Relaxed point defects in GaO2Zn2N (P63mc)

Each is one defect in a periodic cell, named by the atoms that it adds and removes. Nearby atoms may have rearranged, and its site needn't be the most stable one. Unless it was free, the lattice is the bulk crystal's, which may come from another functional.

Zn in place of one O atom (Ga18N18O35Zn37, charge +4), loosely relaxed in r2SCAN:
108
Lattice="9.6175 0 0 4.8087 8.329 0 0 0 15.6912" pbc="T T T"
Ga 9.617 7.429 0.034
Ga 3.228 1.889 0.095
Ga 6.392 1.891 0.096
Ga 9.617 1.874 0.051
Ga 4.808 4.636 0.075
Ga 11.242 4.649 0.073
Ga 7.993 4.65 0.073
Ga 6.403 7.405 0.094
Ga 12.829 7.404 0.095
O 9.612 7.413 1.946
O 3.194 1.85 1.997
O 6.416 1.85 1.997
O 9.613 1.855 1.966
O 4.805 4.636 1.984
O 8.013 4.639 1.979
O 11.214 4.638 1.979
O 6.402 7.418 1.996
O 12.824 7.416 1.997
Zn 1.587 0.937 2.732
Zn 4.805 0.924 2.694
Zn 8.021 0.935 2.732
Zn 3.205 3.709 2.692
Zn 6.404 3.709 2.692
Zn 9.613 3.703 2.693
Zn 4.804 6.476 2.716
Zn 8.017 6.494 2.682
Zn 11.205 6.493 2.682
O 4.813 0.933 4.62
O 3.224 3.686 4.617
O 6.404 3.687 4.617
O 9.621 3.69 4.631
O 4.813 6.465 4.644
O 8.016 6.486 4.608
O 11.228 6.485 4.608
O 1.596 0.924 4.673
O 8.028 0.924 4.673
Zn 3.224 1.852 5.338
Zn 6.403 1.854 5.339
Zn 9.622 1.86 5.338
Zn 4.815 4.611 5.348
Zn 7.996 4.631 5.28
Zn 11.25 4.63 5.278
Zn 6.416 7.382 5.33
Zn 9.622 7.411 5.3
Zn 12.829 7.381 5.331
N 7.985 4.62 7.283
N 11.247 4.615 7.281
N 9.618 7.397 7.301
N 3.208 1.829 7.366
N 6.412 1.829 7.369
N 4.81 4.592 7.359
N 6.411 7.36 7.366
N 12.826 7.36 7.369
N 9.619 1.847 7.474
Ga 9.615 3.807 7.714
Ga 1.653 0.862 7.762
Ga 7.972 0.864 7.759
Ga 3.204 3.686 7.846
Ga 6.416 3.686 7.849
Ga 4.811 6.427 7.838
Ga 11.191 6.449 7.785
Ga 8.045 6.451 7.788
Ga 4.81 0.897 7.85
Zn 9.626 2.004 9.621
O 9.616 3.851 9.735
O 8.119 6.407 9.747
O 11.116 6.403 9.744
O 4.816 0.909 9.804
O 3.194 3.674 9.801
O 6.432 3.671 9.803
O 4.814 6.45 9.831
O 1.535 0.844 9.949
O 8.105 0.835 9.969
Zn 6.551 7.206 10.331
Zn 12.689 7.185 10.331
Zn 3.215 1.832 10.475
Zn 6.417 1.829 10.476
Zn 4.814 4.556 10.503
Zn 7.998 4.596 10.513
Zn 11.24 4.59 10.509
Zn 9.62 7.411 10.514
Zn 9.603 0.238 11.43
O 6.263 7.548 12.347
O 3.2 1.887 12.418
O 6.42 1.887 12.419
O 4.807 4.634 12.439
O 7.995 4.672 12.448
O 11.229 4.665 12.445
O 12.944 7.529 12.352
O 9.609 7.439 12.455
Zn 4.808 0.982 13.204
Zn 3.214 3.722 13.226
Zn 6.392 3.722 13.229
Zn 8.018 6.507 13.207
Zn 11.197 6.501 13.205
Zn 9.61 4.073 13.321
Zn 4.795 6.381 13.282
Zn 1.969 0.823 13.386
Zn 7.644 0.815 13.389
N 1.61 0.941 15.239
N 8.008 0.941 15.239
N 4.811 0.953 15.183
N 3.208 3.72 15.2
N 6.41 3.722 15.202
N 9.618 3.726 15.204
N 4.808 6.493 15.219
N 8.001 6.505 15.173
N 11.231 6.503 15.171

Zn in place of one O atom (Ga18N18O35Zn37, charge -2), loosely relaxed in r2SCAN:
108
Lattice="9.6175 0 0 4.8087 8.329 0 0 0 15.6912" pbc="T T T"
Ga 4.814 4.63 0.012
Ga 9.627 7.409 0.032
Ga 3.227 1.864 0.067
Ga 6.398 1.872 0.077
Ga 8.004 4.644 0.07
Ga 11.24 4.641 0.068
Ga 6.417 7.387 0.071
Ga 12.834 7.384 0.08
O 9.621 1.853 1.944
O 4.81 4.628 1.947
O 3.218 1.86 1.996
O 6.408 1.857 2.001
O 8.008 4.633 2
O 11.235 4.635 1.997
O 6.412 7.397 2
O 9.626 7.41 1.963
O 12.827 7.398 2.003
Zn 1.595 0.934 2.664
Zn 4.81 0.916 2.68
Zn 8.031 0.936 2.669
Zn 3.224 3.712 2.676
Zn 6.397 3.713 2.674
Zn 9.62 3.692 2.662
Zn 4.812 6.459 2.676
Zn 8.032 6.488 2.674
Zn 11.212 6.485 2.68
O 1.607 0.929 4.6
O 4.815 0.91 4.602
O 8.019 0.927 4.603
O 3.225 3.71 4.598
O 6.4 3.71 4.597
O 9.623 3.702 4.599
O 4.813 6.462 4.599
O 8.037 6.491 4.597
O 11.21 6.491 4.602
Zn 3.227 1.862 5.301
Zn 6.405 1.862 5.305
Zn 9.622 1.853 5.317
Zn 8.006 4.639 5.295
Zn 11.242 4.639 5.3
Zn 6.419 7.39 5.298
Zn 12.831 7.391 5.305
Zn 4.813 4.628 5.361
Zn 9.624 7.407 5.364
N 3.23 1.861 7.285
N 6.397 1.859 7.29
N 9.618 1.852 7.326
N 4.809 4.626 7.347
N 7.992 4.638 7.276
N 11.248 4.64 7.282
N 6.415 7.378 7.28
N 12.823 7.38 7.29
N 9.62 7.406 7.352
Ga 1.644 0.901 7.743
Ga 9.619 3.752 7.738
Ga 7.979 0.901 7.763
Ga 4.812 0.932 7.871
Ga 3.207 3.698 7.862
Ga 6.414 3.7 7.856
Ga 4.812 6.479 7.855
Ga 8.012 6.473 7.865
Ga 11.225 6.474 7.87
O 1.717 0.873 9.637
O 9.632 3.833 9.627
O 7.924 0.872 9.665
O 4.814 0.939 9.807
O 3.204 3.7 9.801
O 6.419 3.698 9.788
O 4.811 6.481 9.786
O 8.009 6.475 9.787
O 11.234 6.477 9.802
Zn 9.64 1.87 10.002
Zn 3.183 1.84 10.523
Zn 6.443 1.85 10.516
Zn 4.822 4.633 10.518
Zn 8.049 4.608 10.52
Zn 11.2 4.614 10.524
Zn 6.41 7.436 10.518
Zn 9.613 7.399 10.511
Zn 12.84 7.424 10.513
Zn 9.582 1.84 12.231
O 6.445 7.327 12.45
O 3.194 1.83 12.476
O 6.401 1.831 12.467
O 4.788 4.608 12.461
O 11.213 4.639 12.473
O 7.967 4.696 12.451
O 9.641 7.422 12.46
O 12.799 7.388 12.46
Zn 4.792 0.93 13.202
Zn 3.189 3.692 13.196
Zn 6.423 3.711 13.187
Zn 4.818 6.477 13.185
Zn 8.04 6.493 13.21
Zn 11.212 6.465 13.203
Zn 1.711 0.768 13.304
Zn 9.554 3.886 13.297
Zn 7.805 0.788 13.355
N 4.817 0.933 15.207
N 3.207 3.704 15.206
N 6.42 3.704 15.206
N 4.813 6.484 15.207
N 8.025 6.487 15.219
N 11.232 6.484 15.21
N 1.641 0.912 15.285
N 7.99 0.914 15.3
N 9.623 3.745 15.281
Ga 9.628 1.86 15.666

Zn in place of one O atom (Ga18N18O35Zn37, charge +1, atomic moments summing to 0.6 μB), loosely relaxed in r2SCAN:
108
Lattice="9.6175 0 0 4.8087 8.329 0 0 0 15.6912" pbc="T T T"
Ga 9.62 1.853 0.021
Ga 4.811 4.629 0.022
Ga 9.62 7.405 0.031
Ga 3.223 1.865 0.075
Ga 6.401 1.864 0.072
Ga 8 4.635 0.075
Ga 11.241 4.636 0.075
Ga 6.41 7.387 0.075
Ga 12.829 7.388 0.072
O 4.806 4.624 1.948
O 9.616 1.849 1.958
O 3.209 1.85 1.992
O 6.406 1.851 1.99
O 8.009 4.628 1.992
O 11.223 4.628 1.992
O 6.41 7.397 1.993
O 9.616 7.402 1.953
O 12.822 7.397 1.99
Zn 1.593 0.928 2.688
Zn 4.807 0.908 2.683
Zn 8.02 0.927 2.687
Zn 3.217 3.706 2.681
Zn 6.395 3.707 2.68
Zn 9.616 3.689 2.687
Zn 4.806 6.459 2.68
Zn 8.025 6.483 2.682
Zn 11.206 6.483 2.682
O 1.597 0.931 4.623
O 4.812 0.91 4.602
O 8.026 0.931 4.622
O 3.221 3.71 4.601
O 6.402 3.711 4.6
O 9.62 3.693 4.623
O 4.812 6.464 4.6
O 8.031 6.487 4.601
O 11.21 6.488 4.601
Zn 3.228 1.863 5.305
Zn 6.398 1.863 5.305
Zn 8 4.64 5.304
Zn 11.242 4.64 5.304
Zn 6.416 7.385 5.305
Zn 12.828 7.385 5.305
Zn 9.621 1.853 5.353
Zn 4.812 4.629 5.357
Zn 9.621 7.405 5.358
N 3.227 1.861 7.299
N 6.388 1.862 7.299
N 7.99 4.64 7.298
N 11.241 4.638 7.298
N 6.41 7.373 7.299
N 12.823 7.374 7.299
N 9.618 1.849 7.428
N 4.808 4.623 7.352
N 9.616 7.401 7.355
Ga 1.672 0.881 7.755
Ga 7.946 0.883 7.755
Ga 9.616 3.78 7.753
Ga 4.808 0.926 7.861
Ga 3.206 3.701 7.854
Ga 6.41 3.701 7.855
Ga 4.807 6.471 7.855
Ga 8.011 6.476 7.862
Ga 11.222 6.475 7.86
O 1.713 0.864 9.699
O 7.916 0.867 9.7
O 9.62 3.83 9.696
O 4.813 0.93 9.807
Zn 9.624 1.856 9.759
O 3.209 3.702 9.805
O 6.416 3.702 9.805
O 4.812 6.481 9.805
O 8.014 6.478 9.807
O 11.227 6.48 9.806
Zn 3.208 1.853 10.494
Zn 6.418 1.853 10.497
Zn 4.813 4.629 10.511
Zn 8.018 4.627 10.5
Zn 11.225 4.628 10.493
Zn 6.413 7.406 10.501
Zn 9.621 7.405 10.503
Zn 12.829 7.408 10.498
Zn 9.634 1.871 12.083
O 11.217 4.63 12.448
O 3.203 1.844 12.45
O 6.418 1.846 12.452
O 4.809 4.626 12.458
O 8.018 4.631 12.451
O 6.415 7.406 12.452
O 9.621 7.405 12.459
O 12.823 7.409 12.452
Zn 4.812 0.928 13.2
Zn 3.208 3.703 13.204
Zn 6.409 3.705 13.205
Zn 4.811 6.472 13.205
Zn 8.017 6.481 13.203
Zn 11.225 6.481 13.201
Zn 1.812 0.801 13.34
Zn 7.826 0.815 13.331
Zn 9.617 3.961 13.342
N 4.811 0.932 15.195
N 3.206 3.702 15.198
N 6.417 3.702 15.199
N 4.811 6.483 15.199
N 8.013 6.478 15.197
N 11.227 6.478 15.196
N 1.623 0.917 15.266
N 8.001 0.918 15.262
N 9.62 3.724 15.264

Zn in place of one O atom (Ga18N18O35Zn37, charge +3, atomic moments summing to 0.7 μB), relaxed in r2SCAN:
108
Lattice="9.6175 0 0 4.8087 8.329 0 0 0 15.6912" pbc="T T T"
Ga 9.618 1.863 0.048
Ga 8.002 4.636 0.043
Ga 11.233 4.637 0.042
Ga 9.617 7.414 0.032
Ga 3.23 1.882 0.097
Ga 6.387 1.884 0.098
Ga 4.808 4.628 0.062
Ga 6.41 7.394 0.088
Ga 12.825 7.393 0.087
O 9.613 7.403 1.946
O 3.201 1.851 1.997
O 6.409 1.852 1.998
O 9.613 1.852 1.962
O 4.804 4.627 1.973
O 8.017 4.628 1.955
O 11.209 4.63 1.955
O 6.409 7.41 1.992
O 12.818 7.408 1.991
Zn 1.588 0.933 2.721
Zn 4.804 0.911 2.695
Zn 8.019 0.931 2.72
Zn 3.197 3.713 2.688
Zn 6.409 3.713 2.69
Zn 9.613 3.699 2.695
Zn 4.804 6.472 2.699
Zn 8.02 6.477 2.683
Zn 11.204 6.479 2.684
O 4.812 0.917 4.615
O 3.215 3.694 4.608
O 6.409 3.694 4.61
O 9.62 3.681 4.624
O 4.812 6.465 4.62
O 8.021 6.474 4.603
O 11.22 6.475 4.604
O 1.593 0.924 4.652
O 8.029 0.923 4.651
Zn 3.22 1.851 5.325
Zn 6.405 1.851 5.327
Zn 4.813 4.616 5.341
Zn 8.006 4.625 5.304
Zn 11.236 4.624 5.303
Zn 6.418 7.382 5.321
Zn 9.621 7.399 5.328
Zn 12.826 7.383 5.322
Zn 9.62 1.851 5.372
N 3.212 1.838 7.334
N 6.405 1.837 7.337
N 4.808 4.602 7.342
N 8 4.617 7.306
N 11.232 4.615 7.304
N 6.413 7.37 7.336
N 9.617 7.395 7.324
N 12.822 7.37 7.337
N 9.617 1.841 7.456
Ga 1.648 0.879 7.783
Ga 4.808 0.908 7.839
Ga 7.972 0.879 7.784
Ga 3.205 3.688 7.834
Ga 6.412 3.688 7.837
Ga 9.616 3.759 7.774
Ga 4.81 6.446 7.823
Ga 8.03 6.458 7.811
Ga 11.205 6.457 7.808
O 1.631 0.868 9.81
O 4.815 0.908 9.792
O 7.998 0.864 9.817
Zn 9.623 1.905 9.848
O 3.202 3.684 9.789
O 6.424 3.684 9.791
O 9.618 3.782 9.769
O 8.062 6.441 9.771
O 11.178 6.44 9.77
O 4.814 6.456 9.795
Zn 6.477 7.301 10.377
Zn 12.766 7.292 10.375
Zn 3.229 1.843 10.463
Zn 6.401 1.844 10.464
Zn 4.813 4.589 10.469
Zn 7.998 4.612 10.488
Zn 11.243 4.609 10.483
Zn 9.622 7.403 10.49
Zn 9.607 0.452 11.918
O 3.233 1.884 12.412
O 6.381 1.886 12.413
O 4.808 4.628 12.416
O 8 4.649 12.435
O 11.231 4.648 12.431
O 9.613 7.422 12.444
O 6.311 7.498 12.387
O 12.912 7.493 12.39
Zn 4.805 0.945 13.205
Zn 3.22 3.723 13.207
Zn 6.391 3.724 13.207
Zn 8.019 6.492 13.191
Zn 11.206 6.49 13.191
Zn 9.616 3.974 13.262
Zn 4.802 6.357 13.276
Zn 1.957 0.893 13.385
Zn 7.651 0.895 13.391
N 1.615 0.931 15.25
N 4.81 0.942 15.19
N 3.21 3.71 15.189
N 6.408 3.711 15.189
N 9.618 3.704 15.176
N 4.81 6.486 15.218
N 8.005 6.492 15.168
N 11.229 6.493 15.168
N 8.002 0.931 15.253

Zn in place of one O atom (Ga18N18O35Zn37, charge -1, atomic moments summing to 0.6 μB), loosely relaxed in r2SCAN:
108
Lattice="9.6175 0 0 4.8087 8.329 0 0 0 15.6912" pbc="T T T"
Ga 4.813 4.629 0.009
Ga 9.627 7.41 0.028
Ga 3.226 1.863 0.068
Ga 6.398 1.869 0.074
Ga 8.001 4.643 0.073
Ga 11.241 4.641 0.069
Ga 6.416 7.386 0.073
Ga 12.832 7.385 0.076
O 9.618 1.852 1.947
O 4.808 4.627 1.938
O 3.217 1.856 1.991
O 6.404 1.857 1.994
O 8.005 4.634 1.995
O 11.232 4.635 1.992
O 6.412 7.392 1.996
O 9.623 7.407 1.954
O 12.825 7.394 1.995
Zn 1.593 0.931 2.67
Zn 4.809 0.913 2.681
Zn 8.025 0.932 2.672
Zn 3.222 3.71 2.675
Zn 6.394 3.712 2.677
Zn 9.618 3.691 2.669
Zn 4.809 6.456 2.678
Zn 8.031 6.488 2.68
Zn 11.209 6.485 2.682
O 1.606 0.928 4.603
O 4.815 0.909 4.601
O 8.02 0.928 4.604
O 3.225 3.711 4.595
O 6.401 3.711 4.597
O 9.622 3.702 4.603
O 4.813 6.462 4.598
O 8.036 6.49 4.599
O 11.21 6.491 4.601
Zn 3.227 1.863 5.301
Zn 6.404 1.863 5.305
Zn 9.622 1.853 5.324
Zn 8.005 4.64 5.299
Zn 11.243 4.639 5.3
Zn 6.419 7.389 5.3
Zn 12.831 7.39 5.304
Zn 4.813 4.628 5.36
Zn 9.624 7.407 5.365
N 3.23 1.862 7.288
N 6.394 1.861 7.293
N 9.619 1.852 7.341
N 7.992 4.638 7.285
N 11.248 4.64 7.286
N 6.415 7.376 7.287
N 12.823 7.378 7.293
N 4.808 4.626 7.352
N 9.619 7.406 7.358
Ga 1.647 0.898 7.742
Ga 9.62 3.755 7.74
Ga 7.976 0.9 7.755
Ga 4.811 0.933 7.87
Ga 3.206 3.698 7.859
Ga 6.413 3.701 7.856
Ga 4.811 6.479 7.855
Ga 8.012 6.472 7.867
Ga 11.225 6.473 7.867
O 1.727 0.864 9.641
O 9.629 3.842 9.637
O 7.916 0.869 9.662
O 4.812 0.94 9.813
O 3.206 3.7 9.808
O 6.419 3.701 9.8
O 4.813 6.48 9.797
O 8.009 6.474 9.801
O 11.235 6.475 9.809
Zn 9.64 1.866 9.969
Zn 3.183 1.843 10.519
Zn 6.443 1.849 10.507
Zn 4.819 4.631 10.515
Zn 8.047 4.608 10.519
Zn 11.203 4.612 10.519
Zn 6.41 7.435 10.514
Zn 9.618 7.403 10.5
Zn 12.838 7.429 10.503
Zn 9.602 1.847 12.214
O 3.193 1.828 12.475
O 6.407 1.833 12.463
O 4.791 4.612 12.461
O 11.207 4.638 12.472
O 7.977 4.687 12.455
O 6.443 7.339 12.452
O 9.635 7.417 12.455
O 12.803 7.395 12.456
Zn 4.798 0.929 13.199
Zn 3.187 3.692 13.197
Zn 6.42 3.706 13.19
Zn 4.814 6.479 13.188
Zn 8.037 6.491 13.21
Zn 11.216 6.47 13.201
Zn 1.724 0.774 13.321
Zn 7.827 0.804 13.35
Zn 9.564 3.892 13.317
N 4.815 0.934 15.198
N 3.206 3.703 15.2
N 6.42 3.703 15.2
N 4.813 6.485 15.199
N 8.023 6.486 15.211
N 11.231 6.483 15.201
N 1.637 0.911 15.287
N 7.994 0.915 15.293
N 9.622 3.743 15.286
Ga 9.626 1.86 15.68

Zn in place of one N atom (Ga18N17O36Zn37, charge +1), loosely relaxed in r2SCAN:
108
Lattice="9.6175 0 0 4.8087 8.329 0 0 0 15.6912" pbc="T T T"
Ga 3.188 1.858 0.033
Ga 6.38 1.874 0.002
Ga 4.802 4.631 0.023
Ga 6.394 7.422 0.032
Ga 9.612 7.414 0.023
Ga 9.601 1.867 0.058
O 6.331 1.883 1.944
O 7.892 4.707 1.895
O 11.298 4.687 1.892
O 12.817 7.357 1.934
O 3.15 1.847 1.996
O 4.788 4.624 1.963
O 9.606 7.411 1.971
O 6.372 7.452 1.991
O 9.561 1.908 2.086
Zn 9.596 3.931 2.358
Zn 7.869 0.854 2.517
Zn 1.582 0.93 2.732
Zn 4.763 0.93 2.694
Zn 3.197 3.705 2.682
Zn 6.38 3.715 2.682
Zn 4.799 6.462 2.681
Zn 7.982 6.519 2.68
Zn 11.204 6.49 2.69
O 9.583 4.103 4.302
Zn 9.294 2.226 4.399
O 7.914 0.898 4.486
O 4.753 0.956 4.638
O 3.184 3.679 4.62
O 6.419 3.695 4.615
O 4.811 6.46 4.62
O 11.231 6.535 4.616
O 7.969 6.596 4.609
O 1.398 1.018 4.774
Zn 7.98 4.729 5.314
Zn 11.213 4.663 5.311
Zn 12.842 7.413 5.336
Zn 6.389 1.848 5.364
Zn 3.17 1.857 5.404
Zn 4.796 4.605 5.356
Zn 6.371 7.399 5.416
Zn 9.617 7.42 5.358
Zn 9.998 1.778 6.537
N 7.987 4.66 7.303
N 11.293 4.653 7.319
N 12.89 7.332 7.329
N 3.184 1.778 7.414
N 6.513 1.796 7.364
N 4.823 4.534 7.353
N 6.471 7.258 7.398
N 9.663 7.383 7.362
Ga 9.617 3.809 7.703
Ga 8.096 0.803 7.948
Ga 4.864 0.892 7.893
Ga 3.211 3.653 7.899
Ga 6.453 3.664 7.87
Ga 4.851 6.378 7.892
Ga 8.085 6.441 7.92
Ga 11.266 6.475 7.881
Ga 1.686 0.68 8.127
O 9.646 3.624 9.671
O 4.866 0.907 9.82
O 3.221 3.659 9.83
O 6.456 3.669 9.809
O 4.842 6.427 9.826
O 11.263 6.449 9.816
O 8.072 0.885 9.85
O 8.077 6.426 9.851
O 1.698 0.829 9.999
Zn 6.467 1.828 10.538
Zn 9.682 1.831 10.542
Zn 4.839 4.573 10.523
Zn 8.086 4.555 10.517
Zn 11.213 4.579 10.493
Zn 9.667 7.386 10.534
Zn 3.297 1.834 10.589
Zn 6.455 7.268 10.611
Zn 12.87 7.348 10.557
O 4.805 4.616 12.449
O 11.209 4.61 12.433
O 3.213 1.841 12.506
O 6.421 1.834 12.466
O 9.62 1.856 12.472
O 8.032 4.618 12.452
O 6.407 7.385 12.521
O 9.617 7.406 12.458
O 12.835 7.402 12.48
Zn 1.599 0.919 13.21
Zn 4.814 0.914 13.21
Zn 8.024 0.923 13.21
Zn 3.205 3.698 13.189
Zn 6.409 3.695 13.166
Zn 9.621 3.694 13.215
Zn 4.806 6.449 13.211
Zn 8.028 6.474 13.199
Zn 11.215 6.47 13.16
N 1.575 0.947 15.224
N 4.789 0.934 15.205
N 8.003 0.941 15.229
N 3.21 3.701 15.181
N 6.393 3.711 15.157
N 9.607 3.724 15.236
N 4.805 6.481 15.203
N 8.001 6.513 15.192
N 11.208 6.501 15.153
Ga 7.969 4.663 15.657
Ga 11.248 4.658 15.655
Ga 12.815 7.396 15.687

Zn in place of one N atom (Ga18N17O36Zn37, charge +3), loosely relaxed in r2SCAN:
108
Lattice="9.6175 0 0 4.8087 8.329 0 0 0 15.6912" pbc="T T T"
Ga 9.62 1.847 0.027
Ga 3.225 1.861 0.004
Ga 6.399 1.861 0.003
Ga 4.813 4.626 0.018
Ga 8.003 4.631 0.008
Ga 11.24 4.631 0.008
Ga 6.415 7.378 0.004
Ga 9.621 7.402 0.021
Ga 12.828 7.38 0.004
O 3.248 1.876 1.962
O 6.37 1.878 1.96
O 4.809 4.623 1.962
O 7.98 4.636 1.97
O 11.255 4.633 1.97
O 6.411 7.341 1.962
O 12.828 7.344 1.962
O 9.618 7.398 1.976
O 9.619 1.837 2.07
Zn 1.768 0.821 2.524
Zn 7.851 0.825 2.526
Zn 9.616 3.856 2.552
Zn 4.81 0.909 2.673
Zn 3.23 3.712 2.672
Zn 6.387 3.713 2.673
Zn 4.809 6.444 2.675
Zn 8.026 6.473 2.676
Zn 11.211 6.473 2.672
Zn 9.628 1.798 4.076
O 1.621 0.908 4.602
O 4.814 0.918 4.615
O 8.009 0.916 4.601
O 3.21 3.703 4.615
O 6.417 3.706 4.616
O 4.816 6.477 4.616
O 8.028 6.467 4.619
O 11.216 6.469 4.616
O 9.619 3.644 4.659
Zn 3.236 1.867 5.31
Zn 6.391 1.87 5.313
Zn 4.813 4.629 5.347
Zn 7.992 4.634 5.338
Zn 11.251 4.633 5.324
Zn 6.42 7.366 5.33
Zn 9.623 7.402 5.341
Zn 12.829 7.369 5.316
Zn 9.614 1.932 6.415
N 3.214 1.875 7.319
N 6.402 1.874 7.321
N 4.81 4.628 7.348
N 7.999 4.636 7.344
N 11.239 4.632 7.332
N 6.404 7.388 7.334
N 9.619 7.408 7.344
N 12.833 7.389 7.322
Ga 4.808 0.917 7.881
Ga 3.223 3.716 7.903
Ga 6.398 3.717 7.904
Ga 4.81 6.463 7.896
Ga 8.021 6.493 7.885
Ga 11.214 6.494 7.883
Ga 1.802 0.812 7.967
Ga 7.829 0.82 7.958
Ga 9.619 3.973 8.007
O 1.589 0.937 9.811
O 4.809 0.939 9.798
O 8.028 0.936 9.808
O 3.198 3.702 9.814
O 6.425 3.703 9.816
O 9.62 3.7 9.837
O 4.812 6.49 9.81
O 8.012 6.48 9.803
O 11.228 6.479 9.8
Zn 4.812 4.633 10.536
Zn 9.622 7.412 10.535
Zn 3.224 1.868 10.574
Zn 6.4 1.867 10.57
Zn 9.618 1.854 10.599
Zn 7.993 4.649 10.588
Zn 11.25 4.648 10.588
Zn 6.412 7.388 10.572
Zn 12.83 7.389 10.569
O 9.618 7.399 12.448
O 3.199 1.841 12.48
O 6.419 1.841 12.478
O 9.618 1.847 12.501
O 4.809 4.622 12.45
O 8.023 4.621 12.491
O 11.214 4.621 12.49
O 6.414 7.407 12.48
O 12.823 7.407 12.477
Zn 1.605 0.918 13.235
Zn 4.809 0.909 13.202
Zn 8.011 0.918 13.233
Zn 3.214 3.7 13.204
Zn 6.403 3.7 13.203
Zn 9.618 3.699 13.239
Zn 4.808 6.464 13.201
Zn 8.024 6.48 13.205
Zn 11.211 6.481 13.205
N 1.608 0.921 15.247
N 4.812 0.919 15.194
N 8.018 0.922 15.244
N 3.215 3.703 15.194
N 6.412 3.704 15.194
N 9.622 3.698 15.248
N 4.813 6.472 15.191
N 8.025 6.477 15.197
N 11.22 6.477 15.197

Zn in place of one N atom (Ga18N17O36Zn37, charge -1), loosely relaxed in r2SCAN:
108
Lattice="9.6175 0 0 4.8087 8.329 0 0 0 15.6912" pbc="T T T"
Ga 3.23 1.868 0.004
Ga 6.403 1.862 0.017
Ga 9.622 1.857 0.022
Ga 11.245 4.646 0.001
Ga 12.824 7.398 0.017
Ga 4.807 4.631 0.053
Ga 9.622 7.411 0.055
O 3.265 1.89 1.925
O 6.37 1.874 1.943
O 7.945 4.665 1.913
O 11.285 4.667 1.921
O 6.406 7.333 1.914
O 12.822 7.362 1.942
O 9.622 1.858 1.986
O 4.799 4.623 1.981
O 9.62 7.409 1.993
Zn 1.693 0.869 2.477
Zn 9.613 3.817 2.463
Zn 7.945 0.888 2.552
Zn 4.802 0.933 2.742
Zn 3.201 3.702 2.726
Zn 6.403 3.706 2.707
Zn 4.806 6.472 2.706
Zn 8.009 6.48 2.723
Zn 11.222 6.478 2.739
O 1.765 0.828 4.379
O 9.615 3.911 4.365
O 7.964 0.898 4.475
Zn 9.71 1.923 4.591
O 6.411 3.698 4.634
O 4.806 6.472 4.632
O 8.012 6.482 4.64
O 4.827 0.942 4.669
O 3.188 3.69 4.652
O 11.244 6.493 4.664
Zn 3.155 1.821 5.374
Zn 6.468 1.844 5.369
Zn 4.802 4.62 5.364
Zn 8.049 4.61 5.361
Zn 11.172 4.606 5.371
Zn 6.407 7.445 5.363
Zn 9.614 7.402 5.364
Zn 12.85 7.455 5.368
Zn 9.653 1.865 6.794
N 3.183 1.813 7.394
N 6.429 1.833 7.387
N 4.767 4.583 7.371
N 11.196 4.643 7.387
N 7.928 4.708 7.354
N 6.434 7.271 7.356
N 9.623 7.406 7.38
N 12.819 7.394 7.382
Ga 4.809 0.919 7.886
Ga 3.159 3.675 7.888
Ga 6.403 3.703 7.876
Ga 9.501 3.822 7.932
Ga 4.805 6.44 7.874
Ga 8.031 6.483 7.912
Ga 11.217 6.48 7.888
Ga 1.635 0.732 7.964
Ga 7.974 0.867 8.085
O 4.821 0.935 9.833
O 3.187 3.689 9.839
O 6.408 3.702 9.831
O 4.806 6.466 9.83
O 11.232 6.486 9.836
O 1.637 0.879 9.9
O 9.605 3.749 9.883
O 8.028 6.485 9.863
O 7.978 0.899 9.984
Zn 3.22 1.846 10.549
Zn 9.639 1.867 10.513
Zn 4.795 4.614 10.511
Zn 11.223 4.64 10.546
Zn 9.632 7.413 10.53
Zn 6.38 1.883 10.587
Zn 7.988 4.638 10.567
Zn 6.405 7.355 10.579
Zn 12.836 7.352 10.59
O 4.804 4.626 12.445
O 3.211 1.852 12.484
O 6.407 1.86 12.511
O 9.624 1.858 12.467
O 8.006 4.63 12.5
O 11.223 4.635 12.483
O 6.407 7.396 12.508
O 9.623 7.411 12.461
O 12.826 7.397 12.514
Zn 1.601 0.929 13.196
Zn 4.807 0.915 13.207
Zn 8.023 0.932 13.197
Zn 3.211 3.707 13.191
Zn 6.39 3.714 13.206
Zn 9.618 3.703 13.196
Zn 4.806 6.453 13.209
Zn 8.033 6.489 13.2
Zn 11.206 6.485 13.206
N 1.612 0.93 15.21
N 4.815 0.921 15.191
N 8.019 0.933 15.207
N 3.218 3.712 15.175
N 6.4 3.709 15.19
N 9.621 3.714 15.211
N 4.806 6.473 15.192
N 8.031 6.492 15.184
N 11.216 6.493 15.192
Ga 7.995 4.645 15.686
Ga 6.414 7.387 15.687
